Relaxed structures: amorphous SiO2/HfO2 with an oxide layer of 75% Bi and 25% Ge

Each slab has the added oxide between SiO2 below and HfO2 above. Learned potentials melted, quenched and relaxed it. DFT then relaxed only its middle, for up to 12 steps.

A slab (Bi6Ge2Hf24O109Si24), relaxed in r2SCAN:
165
Lattice="10.5 0 0 0 10.5 0 0 0 30" pbc="T T F"
O 2.996 5.014 5.263
O 5.246 6.572 5.604
O 5.366 3.873 5.664
Si 4.455 5.193 5.966
O 0.257 4.085 6.228
O 7.318 8.254 6.199
Si 1.819 4.564 6.331
O 7.016 1.911 6.403
O 10.146 8.079 6.553
Si 5.887 7.631 6.689
O 3.101 0.407 6.785
Si 5.922 2.995 6.924
O 2.465 3.141 6.852
O 4.772 8.794 6.942
O 1.563 6.036 6.994
Si 8.675 8.676 7.037
O 8.685 10.321 7.085
Si 8.118 1.306 7.437
Si 0.922 7.451 7.433
O 2.119 8.527 7.371
Si 3.167 1.871 7.532
O 9.255 2.443 7.548
Si 3.418 9.474 7.518
O 4.248 5.209 7.624
O 4.739 2.2 7.681
Si 10.026 3.853 7.681
O 6.521 4.073 8.015
O 9.201 5.213 8.082
O 6.17 6.789 8.062
Si 5.619 5.339 8.534
O 8.483 7.932 8.462
O 0.644 3.569 8.835
O 7.323 1.287 8.852
O 0.328 7.123 8.927
O 2.486 1.594 8.988
Si 9.276 6.598 8.98
O 3.622 9.763 9.12
Si 2.56 0.248 9.904
O 5.199 5.28 10.04
O 1.04 10.14 10.002
Si 7.981 1.789 10.302
O 9.018 3.08 10.293
Si 0.17 3.164 10.346
O 8.85 6.304 10.503
O 8.914 0.503 10.743
Si 0.024 0.281 11.147
O 0.612 1.829 11.118
O 3.227 0.513 11.334
O 6.747 2.247 11.261
O 0.741 4.381 11.258
Bi 6.375 8.792 11.415
Si 4.908 5.65 11.583
O 3.33 5.327 11.866
O 5.177 7.196 11.865
O 6.06 4.732 12.308
Si 1.877 4.817 12.395
Bi 9.281 5.796 12.515
O 0.13 9.951 12.473
Si 6.271 3.12 12.584
O 7.987 8.004 12.668
O 5.305 10.064 12.668
Si 3.702 10.366 12.758
O 4.802 2.721 13.105
O 0.927 5.948 13.106
O 2.899 9.029 13.119
O 2.229 3.494 13.269
O 7.418 2.922 13.681
O 3.211 0.979 13.872
Si 3.433 2.605 13.973
Bi 1.097 8.875 14.114
Si 8.027 8.228 14.293
O 9.147 7.023 14.665
O 8.658 9.64 14.708
O 6.589 7.831 14.861
O 0.535 0.305 15.106
O 3.432 3.001 15.521
O 8.709 4.612 15.456
Si 9.528 0.06 15.788
Bi 7.417 2.989 15.784
O 8.775 1.471 15.963
Si 8.999 6.085 16.075
O 2.328 9.121 16.158
Bi 1.599 4.524 16.317
O 2.701 6.36 16.371
Bi 2.238 0.907 16.594
Ge 6.302 7.612 16.627
O 10.376 6.029 16.896
O 7.896 6.834 16.947
O 0.784 2.48 17.029
O 5.318 6.249 17.032
O 5.851 9.236 17.025
O 9.82 9.629 17.054
Ge 2.568 7.809 17.255
O 1.475 4.554 18.519
O 1.28 7.768 18.536
O 1.404 0.504 18.603
O 3.731 8.148 18.572
O 6.622 4.067 18.696
O 4.03 0.836 18.772
O 6.56 0.898 18.763
O 4.092 4.133 18.843
O 9.413 4.216 18.814
O 9.375 0.874 18.925
Hf 0.084 2.506 18.934
Hf 5.446 5.769 18.994
O 6.291 7.696 19.016
O 9.302 7.738 19.033
Hf 10.399 9.527 19.02
Hf 5.422 9.627 18.973
Hf 10.496 6.034 19.091
Hf 5.364 2.483 19.295
Hf 2.677 0.693 20.301
O 1.585 2.537 20.274
Hf 8.003 4.193 20.337
Hf 2.692 4.332 20.266
Hf 7.945 0.802 20.357
Hf 7.818 7.732 20.38
Hf 2.645 7.828 20.36
O 6.83 5.868 20.529
O 1.502 6.081 20.513
O 1.471 9.465 20.532
O 6.803 9.573 20.498
O 4.055 6.078 20.617
O 6.766 2.521 20.73
O 4.052 9.513 20.739
O 4.035 2.477 20.83
O 9.334 2.544 20.8
O 9.319 5.917 20.792
O 9.278 9.582 20.779
O 8.155 0.778 22.443
O 8.156 4.255 22.444
O 2.917 7.766 22.449
O 8.168 7.766 22.439
O 2.904 0.777 22.454
O 2.905 4.256 22.452
O 0.185 0.768 22.649
O 5.433 0.768 22.648
O 0.185 4.261 22.65
O 5.434 4.261 22.648
O 0.196 7.764 22.64
O 5.444 7.765 22.637
Hf 4.317 2.515 22.94
Hf 9.569 2.514 22.933
Hf 4.329 6.014 22.93
Hf 9.581 6.012 22.926
Hf 4.328 9.515 22.932
Hf 9.581 9.515 22.924
Hf 1.659 0.766 24.04
Hf 6.912 0.767 24.032
Hf 1.66 4.261 24.039
Hf 6.912 4.261 24.032
Hf 1.667 7.763 24.033
Hf 6.918 7.764 24.024
O 2.955 2.517 24.421
O 8.205 2.516 24.412
O 2.963 6.013 24.403
O 8.213 6.013 24.395
O 2.962 9.517 24.404
O 8.214 9.518 24.393
O 0.511 2.514 24.462
O 5.764 2.516 24.461
O 0.522 6.017 24.457
O 5.773 6.019 24.453
O 0.521 9.511 24.456
O 5.774 9.512 24.454

A slab (Bi6Ge2Hf24O109Si24), relaxed in r2SCAN:
165
Lattice="10.5 0 0 0 10.5 0 0 0 30" pbc="T T F"
O 10.183 8.895 5.443
O 0.717 1.18 5.666
O 9.416 6.224 5.714
O 10.373 3.712 5.792
O 7.665 4.291 6.063
Si 0.645 10.102 6.138
O 4.187 0.811 6.16
O 5.076 3.48 6.206
Si 9.2 7.764 6.209
O 2.51 2.918 6.342
O 7.568 8.087 6.262
O 2.205 9.547 6.293
Si 9.216 4.729 6.367
Si 0.905 2.618 6.468
O 4.89 8.663 6.616
Si 3.995 2.358 6.734
Si 6.223 4.49 6.811
O 5.842 6.102 6.773
Si 3.746 9.859 6.834
Si 6.169 7.696 7.071
O 10.27 10.38 7.471
O 9.73 7.758 7.743
O 9.373 4.705 7.998
O 0.59 2.769 8.088
O 6.368 3.982 8.339
O 4.166 2.169 8.355
Si 9.988 9.17 8.485
O 3.679 10.112 8.454
O 6.127 0.39 8.636
O 6.428 7.874 8.695
Si 10.389 3.931 9.01
Si 4.596 0.791 9.117
O 0.977 9.071 9.105
O 8.571 9.499 9.162
O 1.124 4.934 9.381
O 3.875 4.973 9.458
Si 7.426 0.081 9.631
Si 5.448 4.422 9.652
O 8.146 1.532 9.764
O 6.285 5.679 10.23
Si 6.414 7.266 10.193
Si 2.463 5.16 10.269
O 9.932 3.253 10.405
O 10.416 0.541 10.593
Si 0.928 9.767 10.606
O 4.561 0.742 10.699
Si 9.373 1.761 10.77
O 5.442 3.283 10.78
O 2.274 6.659 10.928
O 5.103 7.908 10.938
O 7.718 7.632 11.091
O 7.139 10.114 11.178
O 2.234 10.398 11.239
O 2.451 4.112 11.54
O 0.386 8.508 11.469
Si 3.602 0.37 11.934
Si 1.107 7.165 11.967
Si 7.641 8.874 12.168
O 9.017 1.859 12.331
O 0.149 5.901 12.307
Si 4.944 8.214 12.512
Bi 4.784 3.412 12.758
O 4.073 9.552 12.765
O 3.543 1.653 12.895
Bi 0.939 4.136 13.043
O 8.865 9.13 13.127
O 6.383 8.509 13.168
O 6.468 2.307 13.303
O 4.316 6.913 13.274
O 1.815 7.631 13.373
Si 8.034 2.11 13.587
Si 2.936 6.739 14.112
O 8.667 3.502 14.25
O 2.402 5.194 14.27
O 8.085 0.892 14.643
O 6.344 5.025 14.993
Bi 9.255 9.471 15.253
Ge 7.7 4.118 15.597
O 3.206 7.157 15.642
Bi 2.761 9.988 15.588
O 8.458 7.55 15.876
O 2.592 1.516 16.078
Bi 6.409 0.975 16.234
Bi 5.619 6.512 16.369
O 0.55 6.565 16.522
O 1.363 3.756 16.57
O 7.403 2.792 16.695
Hf 2.214 5.52 16.691
O 8.421 5.13 16.844
O 1.117 9.514 16.76
O 7.819 10.072 16.846
O 4.258 4.961 16.871
O 4.334 9.615 16.892
Ge 9.451 6.819 17.141
Si 1.943 2.406 17.255
O 0.88 1.659 18.228
O 3.111 2.861 18.337
O 9.515 8.362 18.303
O 6.129 5.898 18.52
O 6.149 0.668 18.552
O 2.64 5.792 18.63
O 9.465 5.908 18.744
O 6.212 8.521 18.695
Hf 0.768 9.961 18.654
O 2.711 0.054 18.914
O 6.098 3.426 18.894
Hf 7.805 4.566 18.886
Hf 4.556 9.785 18.896
O 9.511 0.379 18.958
Hf 4.36 4.406 19.001
Hf 7.874 9.719 18.986
O 8.315 2.973 19.932
O 1.071 8.27 19.861
O 4.173 8.173 20.074
Hf 2.608 1.791 20.191
Hf 6.151 7.144 20.206
Hf 9.809 7.192 20.238
Hf 6.139 1.881 20.256
Hf 9.999 1.918 20.259
Hf 2.545 6.923 20.28
O 7.992 8.202 20.435
O 1.069 3.034 20.47
O 4.285 2.986 20.514
O 4.564 0.478 20.644
O 7.691 5.631 20.624
O 4.419 5.707 20.638
O 0.923 0.426 20.72
O 7.638 0.434 20.692
O 0.835 5.901 20.781
O 2.635 1.628 22.341
O 6.134 1.625 22.342
O 9.641 1.63 22.343
O 2.633 6.878 22.34
O 6.138 6.874 22.338
O 9.645 6.88 22.341
O 6.134 4.348 22.535
O 2.631 4.35 22.538
O 9.635 4.351 22.535
O 2.636 9.601 22.541
O 6.135 9.598 22.535
O 9.637 9.601 22.54
Hf 0.886 0.216 22.828
Hf 4.384 0.214 22.826
Hf 7.884 0.212 22.827
Hf 0.884 5.467 22.824
Hf 4.382 5.462 22.82
Hf 7.883 5.463 22.822
Hf 2.631 2.877 23.927
Hf 6.131 2.876 23.927
Hf 9.634 2.879 23.927
Hf 2.635 8.126 23.927
Hf 6.135 8.124 23.925
Hf 9.638 8.129 23.929
O 0.885 1.586 24.3
O 4.383 1.581 24.3
O 7.88 1.581 24.298
O 4.383 4.022 24.348
O 7.883 4.024 24.349
O 0.885 6.834 24.3
O 4.386 6.829 24.294
O 7.886 6.831 24.294
O 0.881 4.028 24.353
O 0.887 9.276 24.357
O 4.387 9.271 24.352
O 7.883 9.273 24.352

A slab (Bi6Ge2Hf24O109Si24), relaxed in r2SCAN:
165
Lattice="10.5 0 0 0 10.5 0 0 0 30" pbc="T T F"
O 1.71 0.561 5.47
O 2.025 3.406 5.597
O 9.518 6.581 5.849
O 8.828 3.955 5.908
O 2.77 6.049 5.859
O 10.242 9.147 5.943
O 4.935 7.755 5.973
O 2.35 8.626 5.977
Si 1.447 2 6.191
O 10.325 1.927 6.313
Si 1.227 9.735 6.313
O 7.623 1.511 6.418
Si 3.375 7.465 6.428
O 7.717 8.217 6.524
Si 2.111 4.739 6.573
Si 9.323 7.994 6.632
Si 8.882 2.516 6.685
Si 9.522 5.212 6.692
Si 6.15 8.318 6.944
O 5.924 9.937 7.036
O 0.576 4.932 7.072
Si 6.875 0.625 7.584
O 2.175 1.933 7.648
O 3.033 4.495 7.869
O 1.116 10.161 7.902
O 8.635 5.38 8.06
O 3.365 7.484 8.053
O 9.944 7.774 8.138
O 8.842 2.826 8.283
O 5.944 7.46 8.324
O 8.086 10.448 8.429
O 5.98 1.523 8.576
Si 1.67 0.915 8.8
Si 8.258 4.146 9.035
Si 4.543 7.228 9.143
O 6.67 3.954 9.258
Si 3.304 4.546 9.472
O 2.9 0.332 9.71
O 0.6 1.718 9.699
Si 5.727 2.706 9.678
Si 10.278 7.897 9.687
O 4.176 3.201 9.793
O 4.311 5.799 9.82
Si 8.274 10.18 10.035
O 4.37 8.503 10.138
O 1.172 8.564 10.198
O 1.901 4.733 10.297
O 10.342 6.419 10.349
O 9.174 8.878 10.295
O 9.177 3.768 10.374
O 8.81 1.052 10.663
Si 9.893 2.263 10.68
Si 3.686 9.85 10.732
O 6.939 9.72 10.804
O 6.289 2.297 11.104
Si 0.951 5.643 11.292
O 4.769 0.216 11.558
Si 1.549 8.409 11.782
O 1.896 6.827 11.993
O 2.797 9.367 11.995
O 10.461 2.378 12.172
Si 6.138 10.057 12.153
O 0.107 5.096 12.544
Si 6.614 2.296 12.689
O 3.076 4.35 12.762
O 0.448 8.933 12.794
O 6.876 0.687 13.048
O 7.903 3.163 13.044
O 5.824 8.716 13.013
Bi 3.257 2.412 13.459
O 5.342 2.739 13.533
Hf 9.785 3.594 13.617
Bi 7.8 6.651 13.63
O 8.615 8.55 13.699
O 4.508 6.624 13.897
Si 10.108 8.987 14.168
Bi 2.76 5.562 14.366
Si 5.181 8.006 14.357
O 1.065 3.183 14.528
O 8.823 5.268 14.873
O 10.235 10.432 14.957
O 6.543 7.532 15.228
O 4.312 8.987 15.225
O 0.09 7.984 15.329
O 3.63 3.548 15.352
O 9.223 2.568 15.523
O 2.433 0.706 15.604
Hf 0.746 1.702 15.837
Bi 7.545 1.019 15.975
O 6.504 3.437 16.135
O 5.084 1.142 16.274
Ge 4.865 2.879 16.426
Hf 3.622 10.107 16.75
Bi 8.332 4.311 16.81
O 8.345 9.429 16.755
Hf 10.442 9.252 16.954
O 1.966 8.83 17.127
O 2.972 5.596 17.174
Hf 7.027 8.087 17.283
O 10.334 0.768 17.427
O 1.539 2.616 17.456
O 7.092 6.092 17.628
O 5.366 8.934 17.804
Ge 2.321 4.111 17.891
O 7.491 1.571 17.973
O 4.093 3.209 18.033
O 10.286 7.481 17.989
O 0.705 5.079 18.111
Hf 1.855 7.006 18.155
O 3.545 0.384 18.63
O 3.217 7.794 19.217
O 7.845 7.987 19.214
O 9.691 3.138 19.337
O 10.464 9.659 19.316
Hf 10.462 1.205 19.387
O 6.955 4.057 19.411
Hf 3.5 2.015 19.711
O 2.263 3.863 19.723
Hf 7.082 5.984 19.659
Hf 7.209 2.179 19.798
Hf 9.836 7.913 19.877
Hf 0.295 4.599 20.025
Bi 4.738 8.791 19.983
O 1.079 6.606 20.138
O 1.717 1.286 20.389
O 5.366 1.501 20.358
O 9.005 5.953 20.406
O 5.399 6.657 20.386
O 8.75 1.026 20.454
O 0.049 2.591 22.047
O 0.054 7.837 22.043
O 3.563 7.835 22.048
O 3.555 2.587 22.052
O 7.055 2.594 22.058
O 7.07 7.842 22.052
O 0.056 0.063 22.237
O 3.562 0.06 22.24
O 7.06 0.064 22.247
O 0.059 5.308 22.244
O 3.56 5.308 22.248
O 7.059 5.314 22.255
Hf 1.808 1.175 22.526
Hf 5.31 1.178 22.538
Hf 8.808 1.182 22.532
Hf 1.809 6.421 22.53
Hf 5.31 6.426 22.537
Hf 8.812 6.43 22.534
Hf 0.055 3.838 23.636
Hf 3.556 3.837 23.64
Hf 7.057 3.844 23.644
Hf 0.06 9.091 23.626
Hf 3.561 9.089 23.63
Hf 7.065 9.092 23.636
O 1.8 2.541 24.001
O 5.303 2.544 24.014
O 8.808 2.549 24.01
O 1.809 7.794 23.996
O 5.315 7.795 24.007
O 8.82 7.798 24.009
O 1.807 4.985 24.064
O 5.304 4.987 24.068
O 8.809 4.992 24.065
O 1.811 10.235 24.051
O 5.31 10.235 24.06
O 8.813 10.242 24.058

A slab (Bi6Ge2Hf24O109Si24), relaxed in r2SCAN:
165
Lattice="10.5 0 0 0 10.5 0 0 0 30" pbc="T T F"
O 8.546 9.016 5.371
O 9.991 1.163 5.568
O 8.214 6.169 5.601
O 1.482 3.083 5.997
O 9.409 3.753 6.014
Si 7.879 7.685 6.135
Si 9.007 10.452 6.123
O 6.736 4.058 6.197
O 7.59 0.715 6.34
O 2.165 5.665 6.28
O 6.249 7.796 6.29
Si 10.462 2.546 6.357
Si 8.198 4.75 6.444
O 4.088 3.887 6.617
O 3.49 7.952 6.583
Si 2.477 4.132 6.765
O 5.176 10.099 6.806
Si 4.969 8.501 7.028
Si 5.566 3.624 7.245
Si 2.273 7.023 7.178
O 0.841 7.789 7.227
Si 6.334 0.602 7.358
O 9.816 9.944 7.448
O 5.664 2.043 7.558
O 8.616 7.689 7.572
O 10.492 2.224 7.94
Si 10.016 8.405 7.949
O 8.33 4.993 8.061
O 2.137 4.033 8.349
O 5.89 4.426 8.644
O 4.992 8.235 8.617
O 6.987 0.029 8.723
O 2.608 6.528 8.703
Si 7.31 4.896 9.325
Si 10.349 1.979 9.498
Si 2.28 5.202 9.535
O 10.191 8.338 9.528
O 8.89 1.417 9.671
O 4.154 10.372 9.741
Si 7.678 0.48 10.093
O 1.022 0.957 10.089
Si 4.608 8.853 10.073
O 0.079 3.339 10.248
O 7.597 3.641 10.315
O 7.39 6.181 10.306
O 1.009 5.593 10.441
Bi 3.287 1.552 10.482
O 3.398 4.654 10.573
O 6.591 1.331 10.941
O 8.358 9.766 10.883
Si 9.647 8.783 10.975
O 3.524 8.167 11.126
O 5.829 8.566 11.157
Si 0.212 4.493 11.345
Si 6.842 2.855 11.513
O 5.366 3.548 11.691
O 9.284 5.035 11.732
Si 8.23 6.238 11.733
O 0.382 9.469 11.741
Si 0.84 0.517 11.81
O 9.119 7.566 11.846
Si 4.263 4.722 11.963
O 2.405 0.768 12.168
O 4.802 6.198 12.221
Si 4.762 7.826 12.218
O 10.153 1.45 12.303
O 1.074 3.978 12.573
O 7.558 2.742 12.929
O 7.289 6.124 13.027
O 3.501 4.184 13.278
O 4.882 8.395 13.704
Bi 8.833 0.51 13.796
Si 2.01 3.915 13.906
O 6.029 0.515 14.253
O 9.247 5.236 14.431
O 0.244 10.423 14.452
O 1.875 2.507 14.644
Si 7.771 5.897 14.594
Bi 6.292 2.755 14.791
Ge 4.933 9.805 14.841
O 3.256 10.256 14.824
O 1.571 5.074 14.945
O 8.458 2.059 15.307
O 7.983 7.34 15.307
O 6.788 4.93 15.429
Bi 1.658 0.665 15.727
Bi 10.332 4.488 15.952
O 8.283 10.073 16.281
O 5.396 9.314 16.473
Hf 8.933 8.232 16.773
Ge 8.126 1.204 16.933
O 6.536 2.074 16.903
O 10.245 6.311 17.109
O 0.169 9.086 17.232
O 9.531 1.709 17.913
Bi 5.732 5.605 18.189
O 7.653 8.097 18.341
O 4.506 3.823 18.358
Hf 5.682 9.438 18.402
O 4.524 0.681 18.503
O 7.208 0.528 18.638
O 1.849 4.044 18.599
O 4.864 7.631 18.628
O 7.13 3.951 18.747
O 2.132 7.571 18.712
Hf 0.85 5.915 18.837
O 1.598 0.627 18.895
Hf 5.773 2.303 18.89
Hf 0.526 2.486 19.146
Hf 0.806 9.173 19.069
O 9.985 4.426 19.291
O 10.191 7.303 19.69
O 9.641 9.666 20.056
Hf 3.264 0.587 20.197
Hf 3.283 4.068 20.15
O 4.542 5.7 20.158
Hf 3.522 7.569 20.203
O 4.462 9.419 20.239
Hf 8.368 0.637 20.311
Hf 8.341 4.022 20.285
Hf 8.362 7.799 20.254
O 4.384 2.337 20.445
O 9.618 2.244 20.539
O 7.561 5.938 20.619
O 7.056 2.312 20.687
O 1.869 2.437 20.713
O 1.98 5.794 20.666
O 2.022 9.31 20.752
O 7.172 9.398 20.754
O 3.119 0.611 22.371
O 8.371 0.613 22.38
O 3.118 4.115 22.373
O 8.368 4.116 22.38
O 3.12 7.613 22.371
O 8.371 7.612 22.379
O 0.592 0.618 22.571
O 5.844 0.62 22.571
O 0.59 4.117 22.568
O 5.843 4.119 22.571
O 0.593 7.617 22.57
O 5.844 7.619 22.573
Hf 1.706 2.369 22.856
Hf 6.958 2.369 22.863
Hf 1.707 5.867 22.856
Hf 6.958 5.868 22.865
Hf 1.708 9.367 22.856
Hf 6.959 9.369 22.864
Hf 4.371 0.617 23.956
Hf 9.623 0.617 23.963
Hf 4.371 4.117 23.957
Hf 9.623 4.117 23.962
Hf 4.371 7.617 23.958
Hf 9.623 7.617 23.962
O 3.076 2.366 24.326
O 8.328 2.369 24.336
O 3.078 5.869 24.328
O 8.329 5.869 24.338
O 3.078 9.365 24.329
O 8.33 9.365 24.337
O 0.269 2.369 24.384
O 5.517 2.368 24.384
O 0.271 5.867 24.383
O 5.518 5.867 24.385
O 0.27 9.369 24.383
O 5.518 9.37 24.384

A slab (Bi6Ge2Hf24O109Si24), relaxed in r2SCAN:
165
Lattice="10.5 0 0 0 10.5 0 0 0 30" pbc="T T F"
O 1.194 2.421 5.381
O 9.444 0.815 5.74
O 3.773 2.955 5.806
O 1.853 4.984 5.764
O 1.628 7.661 5.859
O 5.391 8.342 6.015
O 7.312 9.922 6.04
Si 2.246 3.444 6.099
O 3.962 6.274 6.085
O 5.031 0.62 6.155
Si 0.433 1.247 6.203
O 1.341 10.381 6.16
O 9.752 8.802 6.329
Si 2.404 6.354 6.454
O 6.418 5.698 6.586
Si 0.856 8.887 6.597
Si 5.823 9.786 6.628
Si 8.786 10.09 6.592
Si 4.861 2.137 6.713
O 6.269 3.005 6.725
Si 5.295 6.881 6.729
Si 6.443 4.4 7.578
O 0.125 1.775 7.706
O 2.088 3.343 7.698
O 2.34 6.485 8.083
O 1.108 8.76 8.195
O 8.699 10.322 8.208
O 4.353 1.982 8.264
O 5.27 7.155 8.33
O 5.719 9.681 8.257
O 5.158 4.375 8.574
O 7.704 4.504 8.609
Si 0.986 2.712 8.686
Si 1.553 7.498 9.096
Si 5.941 8.342 9.186
O 0.121 3.906 9.333
O 7.61 8.226 9.333
O 0.302 6.632 9.627
Si 8.521 9.56 9.582
Si 3.578 1.673 9.707
O 1.937 1.827 9.673
O 2.625 8.186 10.037
Si 7.827 4.094 10.194
Si 4.897 4.367 10.205
O 9.955 9.304 10.272
Si 10.472 5.222 10.391
O 3.759 0.17 10.464
O 7.697 0.001 10.648
O 8.29 2.58 10.602
O 4.128 2.963 10.572
O 5.483 8.386 10.7
O 8.884 5.166 10.772
O 6.384 4.326 10.881
O 4.185 5.688 10.863
Si 3.027 9.305 11.13
Si 8.261 1.261 11.548
Si 0.002 9.846 11.721
O 1.626 9.938 11.719
O 0.755 5.377 11.783
O 9.781 0.798 11.973
O 3.516 8.138 12.248
Bi 7.025 8.093 12.191
Si 4.215 6.607 12.251
O 7.304 1.424 12.836
O 10.033 8.719 12.776
O 5.694 6.666 12.906
Bi 0.891 7.082 13.163
O 3.329 5.715 13.291
O 6.1 9.546 13.252
Si 6.254 0.556 13.797
O 4.836 1.319 13.769
O 9.325 3.811 14.526
O 1.397 4.669 14.533
O 9.902 6.399 14.506
Bi 2.943 1.466 14.6
O 2.584 9.714 14.595
Si 2.965 5.099 14.767
Bi 7.21 4.321 14.856
Si 10.374 4.916 15.049
O 3.729 3.695 15.084
O 6.847 0.49 15.291
O 3.162 6.282 15.834
Ge 1.782 9.454 16.087
O 8.277 8.321 16.265
O 7.703 5.69 16.405
O 1.13 0.598 16.454
O 7.452 3.058 16.493
O 5.418 4.735 16.572
O 0.883 8.011 16.606
O 3.656 1.663 16.704
O 10.364 5.072 16.653
Hf 7.507 9.976 16.843
Bi 9.547 2.387 16.976
Ge 4.228 3.398 16.968
Hf 9.355 6.862 17.05
Bi 4.804 6.942 17.078
O 8.98 0.466 17.542
O 2.92 9.377 17.48
O 2.748 4.077 17.61
Hf 7.09 4.462 18.071
Hf 2.156 0.874 18.256
O 5.371 3.103 18.436
O 6.41 9.525 18.418
Hf 1.636 7.962 18.627
O 5.869 5.991 18.729
O 9.982 7.985 18.695
O 0.613 2.365 18.761
O 8.587 5.828 18.776
O 8.493 3.103 18.865
O 3.504 7.063 18.895
O 0.983 6.011 19.064
O 1.219 9.873 19.197
Hf 1.764 4.161 19.301
O 3.074 1.995 19.598
O 8.461 0.512 20.301
Hf 9.766 6.442 20.265
Hf 6.793 9.6 20.331
Hf 9.622 2.344 20.397
Hf 4.769 2.676 20.365
O 3.347 4.531 20.398
Hf 4.733 6.14 20.366
Hf 9.975 9.626 20.355
O 8.406 8.288 20.586
O 0.096 4.29 20.733
O 5.78 0.944 20.812
O 0.41 0.936 20.944
O 5.874 4.409 20.851
O 0.665 7.903 20.866
O 5.695 7.916 20.868
O 4.506 2.664 22.506
O 9.756 2.665 22.505
O 4.505 6.167 22.505
O 9.755 6.167 22.503
O 4.505 9.664 22.503
O 9.755 9.667 22.503
O 1.784 2.658 22.701
O 7.033 2.659 22.701
O 1.783 6.156 22.7
O 7.034 6.157 22.703
O 1.783 9.658 22.7
O 7.033 9.658 22.7
Hf 0.67 0.908 22.989
Hf 5.92 0.907 22.988
Hf 0.671 4.408 22.988
Hf 5.921 4.409 22.99
Hf 0.671 7.908 22.987
Hf 5.921 7.908 22.989
Hf 3.256 2.657 24.09
Hf 8.507 2.658 24.09
Hf 3.256 6.157 24.09
Hf 8.507 6.158 24.088
Hf 3.256 9.656 24.088
Hf 8.506 9.658 24.089
O 2.111 0.907 24.515
O 4.552 0.909 24.461
O 7.361 0.908 24.513
O 9.802 0.913 24.462
O 2.11 4.407 24.515
O 4.551 4.412 24.461
O 7.361 4.408 24.517
O 9.802 4.413 24.459
O 2.111 7.906 24.513
O 4.551 7.912 24.462
O 7.362 7.908 24.514
O 9.802 7.913 24.459
